Relaxed structures from a DFT study of an O vacancy near the interface of amorphous Al2O3 on amorphous InGaZn4O7

They can include metastable forms and reference structures, such as a clean host or a free molecule. Learned potentials proposed many of the starting structures, and made any amorphous part.

A periodic cell (Al52Ga11In11O154Zn44), relaxed in r2SCAN:
272
Lattice="11 0 0 0 11 0 0 0 25.5228" pbc="T T T"
Al 3.622 1.358 0.047
Zn 3.566 4.402 0.055
Zn 0.55 1.332 0.228
O 5.517 3.899 0.181
O 8.557 7.757 0.178
Al 10.68 4.578 0.356
Zn 2.235 6.991 0.402
Zn 10.508 7.9 0.442
Zn 5.079 8.636 0.389
Ga 6.637 0.504 0.531
O 7.001 9.734 0.591
In 7.553 5.811 0.676
O 3.2 8.857 0.802
Zn 8.605 2.301 1.444
O 2.983 5.606 1.44
O 5.995 7.197 1.433
O 3.96 1.862 1.705
O 10.407 1.545 1.842
O 6.866 1.359 2.14
O 7.739 3.976 2.073
O 10.837 4.47 2.144
O 0.864 7.603 2.077
In 7.73 8.448 2.132
In 5.679 3.19 2.304
Zn 4.455 6.507 2.398
Zn 1.345 5.69 2.579
O 8.67 6.588 2.553
Zn 2.345 8.908 2.651
Zn 10.705 10.885 2.824
O 9.521 9.348 2.98
O 1.659 10.694 3.027
Ga 3.04 0.958 3.055
Zn 0.316 2.773 3.17
O 4.836 4.863 3.347
Zn 10.479 7.669 3.513
In 8.919 4.815 3.644
O 3.783 7.905 3.62
O 6.935 9.565 3.677
O 2.15 2.45 3.769
O 4.385 10.976 3.83
Zn 6.302 0.609 3.869
O 5.477 2.482 4.402
O 1.919 5.481 4.443
Zn 5.235 8.956 4.461
Ga 8.634 9.988 4.634
O 10.163 3.353 4.704
In 3.364 3.849 4.727
O 10.256 0.158 4.804
Zn 5.704 5.759 4.849
O 0.926 8.408 4.803
O 9.938 6.308 5.021
Zn 2.587 7.302 5.067
O 7.54 5.02 5.274
Zn 1.01 10.36 5.263
O 7.649 0.402 5.388
O 6.326 7.389 5.591
Zn 4.283 0.554 5.699
In 0.352 4.811 5.75
Zn 9.392 1.586 5.886
Ga 8.103 6.842 5.925
O 8.903 8.627 5.863
O 4.656 4.649 6.111
O 2.433 0.31 6.203
In 6.399 3.259 6.189
O 4.989 9.747 6.228
O 1.848 3.587 6.587
In 10.782 7.953 6.555
O 3.23 7.722 6.826
Zn 6.598 10.749 6.914
O 5.408 1.442 7.069
Zn 1.526 1.724 7.096
O 8.149 2.486 7.119
Zn 5.309 8.099 7.261
O 0.567 6.191 7.383
O 0.778 9.54 7.38
Zn 2.85 9.607 7.36
O 10.677 1.511 7.579
O 8.647 6.786 7.747
Zn 4.511 5.038 8.067
Zn 2.467 6.594 8.17
O 6.164 4.022 8.274
O 6.691 9.533 8.417
Zn 9.638 2.848 8.475
Ga 2.283 4.052 8.462
Zn 4.218 1.172 8.58
O 5.476 6.671 8.562
Zn 0.015 10.84 8.562
O 2.596 2.205 8.843
Zn 6.931 2.298 8.753
Zn 7.28 5.556 8.841
Zn 10.316 5.69 8.913
O 3.837 10.283 8.925
In 8.288 8.42 9.109
O 8.867 4.421 9.325
O 0.673 4.185 9.399
O 9.469 10.08 9.588
O 2.413 7.563 9.8
O 5.674 1.356 9.95
O 8.526 2.001 10.046
Zn 5.654 10.164 10.071
O 10.435 7.129 10.226
O 1.148 10.93 10.169
O 7.485 6.994 10.415
Zn 5.437 7.152 10.425
In 2.821 9.538 10.641
Ga 8.518 0.303 10.726
In 2.131 1.673 10.874
Ga 1.105 7.173 10.997
Ga 8.447 3.643 11.085
O 4.729 8.77 11.241
Zn 10.746 9.854 11.243
Zn 0.418 4.373 11.322
O 7.152 10.307 11.323
Ga 5.413 2.474 11.375
O 3.696 3.155 11.432
O 6.637 3.878 11.386
Zn 8.981 6.923 11.692
O 3.435 0.276 11.781
O 9.611 4.916 11.822
O 1.198 8.762 11.94
Zn 3.468 4.945 12.047
O 9.762 0.305 12.078
O 0.698 2.609 12.083
O 1.644 5.758 12.135
O 4.975 6.111 12.088
O 9.402 8.629 12.591
Zn 6.554 5.283 12.811
O 8.527 2.619 12.899
Ga 10.202 1.825 12.979
Zn 4.752 7.867 13.018
Zn 7.758 9.578 13.005
O 5.614 1.634 13.136
Al 4.068 0.532 13.374
O 8.048 6.238 13.637
Zn 0.037 8.648 13.613
Zn 9.715 5.296 13.764
O 2.994 7.548 13.882
Ga 7.157 2.391 14.107
Zn 1.519 2.756 14.103
O 2.836 4.492 14.126
Al 1.935 6.116 14.063
O 6.378 8.353 14.106
O 3.124 1.675 14.234
Zn 4.373 3.159 14.187
O 0.197 6.789 14.234
O 4.239 10.007 14.327
O 0.122 1.307 14.415
O 10.779 3.923 14.409
O 6.233 4.045 14.366
O 7.24 10.674 14.592
O 1.256 9.687 14.767
Al 2.859 8.947 14.931
Al 7.603 7.335 14.979
Al 5.809 9.797 15.246
Al 0.378 0.037 15.523
O 7.828 1.906 15.782
O 1.766 5.963 15.942
O 9.064 7.851 15.87
Al 8.149 0.196 15.986
O 4.359 5.713 16.023
Al 0.152 6.777 16.041
O 9.738 10.447 15.961
Al 10.857 3.876 16.136
Al 5.932 4.807 16.062
O 1.578 3.264 16.245
O 4.602 3.258 16.187
Al 2.989 4.47 16.151
O 6.82 6.409 16.231
O 5.353 0.189 16.552
O 10.126 5.479 16.64
O 3.184 8.428 16.576
O 6.357 8.92 16.699
O 0.959 0.548 17.021
O 7.423 4.192 16.99
Al 9.754 9.002 16.984
Al 4.875 1.796 17.144
O 0.362 8.241 17.059
O 9.905 2.939 17.223
Al 3.558 6.514 17.445
Al 1.66 2.006 17.515
Al 8.009 2.577 17.513
Al 8.582 5.389 17.572
O 7.755 10.996 17.728
Al 6.447 7.479 17.802
Al 1.944 8.68 17.832
O 3.078 4.766 17.937
O 3.317 1.544 17.957
Al 6.094 10.257 17.982
O 6.209 2.357 18.217
O 5.058 6.566 18.455
O 7.802 6.62 18.583
O 2.443 7.223 18.632
O 9.505 9.44 18.686
O 2.231 10.057 18.849
O 1.126 2.951 18.909
O 8.838 1.904 19.05
Al 10.237 3.091 19.092
O 9.181 4.579 19.117
O 5.998 8.834 19.087
Al 8.958 0.147 19.242
O 5.109 0.152 19.33
Al 3.346 0.357 19.272
Al 2.526 4.199 19.491
Al 5.766 3.109 19.734
O 3.963 3.12 20.103
O 6.474 4.703 20.071
O 1.146 5.305 20.072
Al 5.21 5.938 20.102
Al 10.018 8.508 20.081
Al 8.197 5.632 20.174
O 0.746 8.42 20.159
O 10.69 0.262 20.274
Al 2.036 6.974 20.343
Al 1.195 10.155 20.439
O 9.36 6.995 20.486
O 3.581 5.59 20.642
Al 5.055 8.651 20.581
O 7.774 10.829 20.563
O 2.462 0.431 20.809
Al 6.121 0.355 20.877
O 10.553 3.036 20.933
O 3.323 8.345 20.989
O 5.919 2.079 21.159
O 5.87 7.168 21.203
Al 0.579 4.374 21.43
Al 10.752 1.442 21.678
O 9.528 9.196 21.657
O 5.308 9.995 21.668
Al 4.263 2.641 21.854
O 2.199 3.767 22.045
O 8.373 5.556 22.042
O 1.839 6.648 22.149
Al 9.036 7.303 22.209
Al 8.418 10.497 22.238
O 0.959 10.076 22.376
O 9.242 1.144 22.536
Al 3.291 5.341 22.52
Al 2.357 0.329 22.603
O 3.972 1.157 22.781
O 4.722 4.093 22.818
Al 2.981 8.077 22.765
O 1.074 1.628 22.94
O 6.846 0.328 23
O 10.79 4.812 22.971
O 7.638 7.949 23.018
Al 5.981 7.225 23.1
O 4.218 6.833 23.169
O 10.445 7.499 23.291
O 7.553 3.382 23.407
Al 8.956 4.584 23.355
Al 10.623 9.317 23.392
Al 5.076 10.57 23.398
O 3.266 9.851 23.499
Al 7.904 1.665 23.569
Al 0.829 6.36 23.675
Al 1.648 3.269 23.784
O 8.97 9.958 23.908
Al 6.04 4.22 24.014
O 2.279 5.093 24.093
O 5.756 8.872 24.106
O 6.54 5.883 24.217
O 1.946 7.869 24.242
Al 7.704 8.899 24.569
O 3.034 2.748 24.76
Al 2.123 9.577 25.026
O 5.05 0.418 25.09
O 0.401 3.159 25.12
O 9.071 4.733 25.137
O 0.3 9.541 25.103
O 8.01 1.478 25.294
O 0.341 6.143 25.435
O 2.174 0.334 25.493

A periodic cell (Al52Ga11In11O154Zn44, charge +2), relaxed in r2SCAN:
272
Lattice="11 0 0 0 11 0 0 0 25.5228" pbc="T T T"
O 2.164 0.297 0.082
Al 3.593 1.338 0.08
Zn 3.576 4.325 0.072
Zn 2.458 6.812 0.1
Zn 0.503 1.281 0.21
O 5.529 3.888 0.175
O 8.544 7.744 0.183
Al 10.673 4.582 0.312
Zn 10.541 7.896 0.404
Zn 5.077 8.643 0.368
Ga 6.647 0.527 0.486
In 7.507 5.809 0.593
O 7.006 9.755 0.589
O 3.192 8.773 0.736
Zn 8.602 2.368 1.407
O 2.993 5.595 1.431
O 5.999 7.176 1.421
O 3.893 1.928 1.736
O 10.379 1.572 1.859
O 6.845 1.401 2.112
O 7.719 4.052 2.066
O 10.807 4.517 2.107
O 0.722 7.671 2.099
In 7.713 8.455 2.086
In 5.667 3.21 2.286
Zn 4.445 6.52 2.383
Zn 1.291 5.81 2.458
Zn 2.261 8.876 2.491
O 8.745 6.731 2.681
Zn 10.678 0.005 2.992
Ga 2.99 0.942 3.04
Zn 0.288 2.856 3.107
O 1.642 10.648 3.056
O 9.42 9.536 3.17
O 4.852 4.881 3.382
Zn 10.374 7.74 3.537
In 8.913 4.893 3.633
O 3.684 7.904 3.554
O 6.74 9.408 3.664
Zn 6.261 0.565 3.756
O 4.368 10.973 3.762
O 2.087 2.408 3.871
O 1.887 5.497 4.361
Zn 4.941 9.082 4.425
O 5.391 2.422 4.458
O 10.173 3.466 4.679
In 3.347 3.903 4.669
Ga 8.292 9.767 4.653
O 0.792 8.385 4.841
O 10.766 0.684 4.937
Zn 5.713 5.793 4.876
Zn 2.477 7.319 4.996
O 7.688 0.403 5.236
O 9.843 6.348 5.16
Zn 1.189 10.248 5.213
O 7.511 4.961 5.254
Zn 9.269 1.679 5.589
Zn 4.394 0.757 5.654
In 0.354 4.973 5.751
Zn 1.148 1.787 5.87
O 6.332 7.273 5.87
O 8.817 8.672 5.991
O 2.545 0.432 6.118
In 6.47 3.25 6.14
O 4.64 4.579 6.127
Ga 8.123 6.801 6.076
O 5.072 9.899 6.174
O 1.774 3.573 6.489
O 3.235 7.917 6.642
In 10.731 8.072 6.67
Zn 6.667 10.8 6.945
O 8.225 2.374 7.02
O 5.551 1.505 7.185
Zn 5.314 8.248 7.315
O 0.826 9.694 7.32
Zn 2.915 9.787 7.282
O 0.707 6.338 7.371
O 0.181 1.887 7.895
Zn 4.873 5.206 7.877
O 8.768 6.839 7.857
O 6.435 4.162 8.206
Zn 2.532 7.011 8.154
Ga 1.529 3.173 8.326
Zn 9.541 2.755 8.392
O 6.723 9.471 8.379
Zn 0.279 0.007 8.605
Zn 4.216 1.133 8.601
O 4.733 6.846 8.665
Zn 6.837 2.321 8.777
Zn 10.498 5.758 8.933
O 3.892 10.249 8.908
Zn 7.598 5.518 8.981
O 2.914 2.382 9.16
O 9.123 4.368 9.336
In 8.37 8.533 9.295
O 0.975 4.486 9.448
O 9.644 10.201 9.517
O 2.296 7.683 9.854
O 5.693 1.321 10.019
O 8.465 1.998 9.978
Zn 5.704 10.16 10.084
O 1.3 0.031 10.259
O 10.372 7.186 10.266
O 7.433 6.943 10.351
Zn 5.411 7.13 10.448
Ga 8.624 0.322 10.69
In 2.882 9.564 10.696
In 2.309 1.724 11.091
Ga 8.522 3.601 11.107
Ga 1.036 7.253 11.075
O 7.377 10.073 11.124
O 6.697 3.897 11.298
Zn 0.486 4.402 11.33
O 4.79 8.792 11.263
Zn 10.88 10.051 11.348
Ga 5.519 2.45 11.452
O 3.575 0.252 11.84
O 3.852 3.168 11.782
O 9.659 4.91 11.822
Zn 8.954 6.915 11.753
O 1.208 8.831 12.016
O 9.797 0.446 12.079
O 0.769 2.671 12.123
Zn 3.455 5.013 12.071
O 1.653 5.82 12.149
O 5 6.115 12.103
O 9.419 8.643 12.606
Zn 6.574 5.254 12.789
O 8.5 2.613 12.859
Zn 4.781 7.865 13.049
Zn 7.783 9.584 12.997
Ga 10.236 1.968 13.093
O 5.733 1.545 13.153
Al 4.181 0.493 13.445
O 8.075 6.225 13.598
Zn 0.019 8.624 13.665
Zn 9.743 5.256 13.773
O 3.016 7.529 13.887
Ga 7.174 2.392 14.128
Zn 4.362 3.193 14.099
O 2.77 4.477 14.149
Al 1.937 6.125 14.09
O 6.419 8.325 14.104
Zn 1.595 2.664 14.174
O 0.173 6.717 14.225
O 0.256 1.175 14.334
O 3.219 1.626 14.29
O 6.232 4.037 14.332
O 10.578 3.688 14.383
O 4.279 9.943 14.351
O 7.266 10.64 14.578
O 1.266 9.6 14.839
Al 7.637 7.3 14.971
Al 2.886 8.906 14.964
Al 5.851 9.754 15.254
Al 0.396 10.98 15.54
O 7.853 1.885 15.766
O 9.12 7.79 15.857
O 9.741 10.403 15.946
Al 8.166 0.176 15.975
O 4.355 5.706 15.999
O 1.754 5.98 15.953
Al 0.106 6.744 16.049
O 4.599 3.251 16.145
Al 10.78 3.777 16.113
Al 2.974 4.464 16.133
Al 5.914 4.776 16.051
O 1.531 3.253 16.22
O 6.852 6.367 16.218
O 5.367 0.161 16.534
O 10.086 5.397 16.569
O 3.211 8.384 16.605
O 6.435 8.903 16.701
O 0.922 0.545 17.034
O 7.397 4.14 16.983
Al 9.755 8.971 16.99
Al 4.855 1.78 17.097
O 0.348 8.193 17.09
O 9.88 2.852 17.243
Al 3.556 6.507 17.426
Al 1.637 2 17.51
Al 7.977 2.521 17.534
Al 8.544 5.359 17.534
O 7.76 0.033 17.722
Al 6.45 7.462 17.802
Al 1.937 8.637 17.84
O 3.301 1.532 17.922
O 3.076 4.743 17.914
Al 6.107 10.251 17.974
O 6.172 2.326 18.203
O 5.059 6.547 18.438
O 7.803 6.601 18.567
O 2.446 7.188 18.636
O 9.476 9.432 18.679
O 2.218 10.038 18.827
O 1.111 2.943 18.903
O 8.794 1.91 19.107
Al 10.213 3.073 19.097
O 9.183 4.572 19.087
O 5.988 8.822 19.074
Al 8.949 0.148 19.25
Al 3.329 0.344 19.236
O 5.089 0.127 19.31
Al 2.507 4.181 19.459
Al 5.744 3.1 19.712
O 3.938 3.113 20.095
O 6.461 4.69 20.058
O 1.141 5.283 20.063
Al 8.195 5.615 20.146
Al 5.198 5.929 20.09
O 0.732 8.404 20.14
Al 10.004 8.498 20.067
O 10.676 0.251 20.261
Al 2.021 6.949 20.331
Al 1.185 10.141 20.409
O 9.346 6.986 20.475
O 3.574 5.586 20.648
Al 5.035 8.654 20.565
O 7.748 10.814 20.559
Al 6.093 0.347 20.838
O 2.449 0.427 20.779
O 10.547 3.027 20.941
O 3.301 8.35 20.974
O 5.899 2.067 21.142
O 5.838 7.167 21.2
Al 0.576 4.362 21.425
O 9.511 9.19 21.648
Al 10.743 1.426 21.666
O 5.298 9.993 21.664
Al 4.252 2.63 21.835
O 8.355 5.547 22.024
O 2.179 3.766 22.079
O 1.815 6.626 22.138
Al 9.004 7.297 22.188
Al 8.391 10.489 22.228
O 0.959 10.053 22.346
O 9.232 1.13 22.525
Al 3.279 5.34 22.511
Al 2.353 0.314 22.565
Al 2.945 8.096 22.728
O 3.961 1.15 22.77
O 4.7 4.081 22.812
O 1.064 1.597 22.945
O 6.831 0.327 23.032
O 10.781 4.812 22.969
O 7.616 7.934 23.015
Al 5.95 7.235 23.078
O 4.18 6.857 23.186
Al 8.947 4.572 23.322
O 10.4 7.497 23.289
O 7.542 3.378 23.393
Al 10.603 9.318 23.358
Al 5.061 10.59 23.387
O 3.248 9.864 23.504
Al 7.902 1.664 23.551
Al 0.772 6.364 23.633
Al 1.634 3.234 23.782
O 8.952 9.952 23.898
Al 6.026 4.205 23.98
O 2.304 5.11 24.123
O 5.754 8.884 24.106
O 6.494 5.877 24.193
O 1.885 7.894 24.184
Al 7.691 8.896 24.548
O 3.012 2.71 24.761
Al 2.097 9.567 25.009
O 5.029 0.422 25.116
O 0.384 3.135 25.118
O 9.056 4.738 25.112
O 0.276 9.572 25.074
O 8.026 1.505 25.286
O 0.363 6.141 25.42

A periodic cell (Al52Ga11In11O154Zn44, charge +2), relaxed in r2SCAN:
272
Lattice="11 0 0 0 11 0 0 0 25.5228" pbc="T T T"
O 2.176 0.306 0.029
Al 3.608 1.346 0.029
Zn 3.572 4.348 0.056
Zn 0.531 1.306 0.154
O 5.513 3.872 0.161
Zn 2.373 6.842 0.186
O 8.554 7.757 0.182
Al 10.669 4.578 0.339
Zn 10.524 7.897 0.418
Zn 5.072 8.652 0.356
Ga 6.645 0.503 0.485
In 7.548 5.826 0.64
O 6.997 9.736 0.583
O 3.188 8.785 0.766
Zn 8.608 2.325 1.394
O 2.969 5.577 1.442
O 5.977 7.198 1.41
O 3.912 1.901 1.694
O 10.397 1.554 1.813
O 6.846 1.354 2.113
O 7.727 3.971 2.058
O 10.804 4.474 2.138
O 0.769 7.619 2.112
In 7.688 8.44 2.112
In 5.689 3.175 2.239
Zn 4.429 6.535 2.347
Zn 1.294 5.747 2.507
Zn 2.302 8.845 2.55
O 8.632 6.593 2.573
Zn 10.615 10.884 2.737
Ga 2.99 0.936 2.983
O 9.454 9.364 2.988
O 1.606 10.655 2.979
Zn 0.281 2.788 3.139
O 4.87 4.88 3.285
Zn 10.387 7.655 3.501
In 8.88 4.812 3.631
O 3.726 7.884 3.608
O 6.862 9.512 3.683
Zn 6.245 0.532 3.764
O 2.089 2.381 3.818
O 4.325 10.951 3.774
O 5.337 2.474 4.381
O 1.889 5.443 4.4
In 3.394 3.85 4.509
Zn 5.145 8.951 4.452
Ga 8.573 9.994 4.609
O 10.15 3.367 4.716
O 10.247 0.144 4.796
Zn 5.701 5.767 4.785
O 0.873 8.397 4.846
O 9.837 6.339 5.04
Zn 1.074 10.348 4.964
Zn 2.546 7.275 5.061
O 7.584 0.438 5.294
O 7.483 4.973 5.267
Zn 4.268 0.65 5.61
In 0.305 4.892 5.711
O 6.274 7.345 5.662
Zn 9.36 1.577 5.813
O 8.804 8.671 5.884
O 4.551 4.614 6.043
Ga 8.06 6.835 5.969
O 2.386 0.235 6.107
In 6.378 3.22 6.131
O 4.922 9.807 6.2
In 10.668 8.065 6.55
O 1.693 3.602 6.69
Zn 1.418 1.656 6.82
O 3.287 7.64 6.795
Zn 6.577 10.823 6.875
O 5.331 1.483 7.058
O 8.09 2.373 7.086
Zn 2.996 9.635 7.239
Zn 5.366 8.223 7.313
O 0.478 6.254 7.351
O 10.701 1.435 7.612
Zn 4.812 5.382 7.7
O 0.957 9.203 7.706
O 8.606 6.83 7.789
O 6.252 4.117 8.182
Zn 1.995 7.277 8.16
Zn 9.519 2.712 8.416
O 6.667 9.579 8.358
Ga 1.865 3.743 8.496
Zn 4.188 1.128 8.595
O 5.461 6.805 8.637
Zn 0.166 10.753 8.599
Zn 6.849 2.352 8.763
O 2.545 2.136 8.904
Zn 7.395 5.535 8.93
O 3.838 10.244 8.921
Zn 10.314 5.787 8.957
In 8.213 8.479 9.199
O 9.036 4.355 9.3
O 9.524 10.073 9.529
O 0.996 4.713 9.647
O 5.649 1.365 9.946
O 2.534 7.458 9.925
O 8.466 1.983 10.022
Zn 5.635 10.173 10.09
O 1.197 10.905 10.247
O 10.48 7.173 10.292
O 7.51 6.936 10.431
Zn 5.427 7.117 10.515
Ga 8.562 0.277 10.668
In 2.848 9.495 10.682
In 2.187 1.617 11.009
Ga 8.492 3.603 11.113
Ga 1.152 7.128 11.076
O 7.259 10.137 11.182
O 6.671 3.891 11.331
O 4.769 8.773 11.283
Zn 10.747 9.792 11.271
Ga 5.432 2.489 11.389
O 3.713 3.167 11.411
Zn 0.442 4.402 11.523
Zn 9.004 6.929 11.74
O 3.549 0.236 11.765
O 9.607 4.919 11.839
O 9.761 0.292 12.045
O 0.668 2.585 12.042
O 1.232 8.743 11.977
Zn 3.479 4.927 12.125
O 4.992 6.087 12.146
O 1.677 5.764 12.251
O 9.435 8.639 12.611
Zn 6.592 5.262 12.824
O 8.537 2.595 12.881
Ga 10.206 1.788 12.982
Zn 7.777 9.586 12.996
O 5.661 1.617 13.115
Zn 4.777 7.857 13.073
Al 4.13 0.513 13.377
O 8.069 6.245 13.644
Zn 0.064 8.634 13.657
Zn 9.726 5.306 13.816
O 3.026 7.55 13.922
O 3.136 1.679 14.14
Ga 7.178 2.372 14.119
Al 1.969 6.122 14.129
O 6.416 8.366 14.104
Zn 1.522 2.741 14.167
Zn 4.391 3.151 14.207
O 2.844 4.473 14.165
O 0.215 6.776 14.274
O 4.268 10.004 14.341
O 0.154 1.271 14.393
O 10.773 3.892 14.412
O 6.248 4.025 14.362
O 7.256 10.697 14.568
O 1.283 9.683 14.787
Al 7.621 7.34 14.997
Al 2.886 8.955 14.961
Al 5.84 9.802 15.252
Al 0.387 0.022 15.536
O 7.857 1.906 15.781
O 9.087 7.834 15.882
O 9.744 10.43 15.949
Al 8.165 0.195 15.984
O 4.371 5.692 16.029
O 1.791 5.966 15.987
Al 10.854 3.859 16.148
Al 5.947 4.801 16.069
Al 0.165 6.771 16.08
O 4.606 3.232 16.186
Al 3.011 4.444 16.178
O 6.822 6.406 16.227
O 1.581 3.251 16.256
O 5.375 0.187 16.546
O 10.132 5.462 16.642
O 3.211 8.429 16.6
O 6.408 8.923 16.694
O 0.95 0.549 17.03
O 7.433 4.184 16.987
Al 9.761 8.998 16.993
O 0.373 8.245 17.074
Al 4.884 1.783 17.161
O 9.911 2.919 17.236
Al 3.558 6.505 17.444
Al 1.656 1.998 17.538
Al 8.014 2.566 17.527
Al 8.588 5.382 17.578
O 7.769 0.015 17.726
Al 6.45 7.477 17.803
Al 1.956 8.675 17.845
O 3.317 1.538 17.957
O 3.1 4.745 17.953
Al 6.114 10.257 17.98
O 6.213 2.359 18.224
O 5.058 6.569 18.454
O 7.803 6.615 18.582
O 2.441 7.209 18.631
O 9.5 9.441 18.688
O 1.126 2.945 18.927
O 2.234 10.057 18.853
O 8.835 1.907 19.073
Al 10.235 3.087 19.105
O 9.183 4.575 19.121
O 5.997 8.835 19.08
Al 8.965 0.149 19.248
O 5.115 0.156 19.315
Al 3.35 0.355 19.274
Al 2.528 4.19 19.502
Al 5.768 3.109 19.74
O 3.961 3.108 20.119
O 6.47 4.704 20.076
O 1.141 5.3 20.062
Al 5.202 5.936 20.098
Al 10.015 8.504 20.079
Al 8.192 5.628 20.17
O 0.742 8.416 20.155
O 10.691 0.261 20.274
Al 2.022 6.966 20.334
Al 1.194 10.152 20.431
O 9.359 6.989 20.487
O 3.576 5.582 20.648
Al 5.046 8.651 20.569
O 7.772 10.822 20.56
O 2.461 0.433 20.808
Al 6.12 0.351 20.856
O 10.547 3.038 20.948
O 3.312 8.344 20.978
O 5.926 2.072 21.165
O 5.852 7.169 21.205
Al 0.568 4.383 21.424
Al 10.748 1.438 21.675
O 9.525 9.192 21.658
O 5.296 10.001 21.655
Al 4.278 2.627 21.857
O 8.359 5.559 22.041
O 2.173 3.783 22.065
O 1.822 6.637 22.142
Al 9.018 7.305 22.201
Al 8.409 10.492 22.233
O 0.96 10.066 22.372
O 9.238 1.138 22.53
Al 3.281 5.343 22.515
Al 2.355 0.321 22.593
Al 2.96 8.087 22.739
O 3.969 1.152 22.792
O 4.708 4.088 22.821
O 6.839 0.322 23.011
O 1.065 1.612 22.957
O 10.782 4.822 22.973
O 7.625 7.944 23.017
Al 5.963 7.232 23.09
O 4.194 6.846 23.182
Al 8.949 4.581 23.34
O 10.414 7.502 23.303
O 7.547 3.385 23.397
Al 10.612 9.321 23.379
Al 5.069 10.574 23.383
Al 7.897 1.668 23.544
O 3.257 9.853 23.504
Al 0.785 6.363 23.645
Al 1.63 3.264 23.773
O 8.963 9.959 23.906
Al 6.036 4.22 23.992
O 2.292 5.115 24.117
O 5.752 8.882 24.093
O 6.514 5.885 24.219
O 1.901 7.886 24.203
Al 7.702 8.896 24.557
O 3.005 2.729 24.748
Al 2.107 9.563 25.017
O 5.038 0.409 25.098
O 0.385 3.155 25.113
O 9.06 4.733 25.128
O 0.285 9.563 25.102
O 8.014 1.487 25.275
O 0.353 6.139 25.435
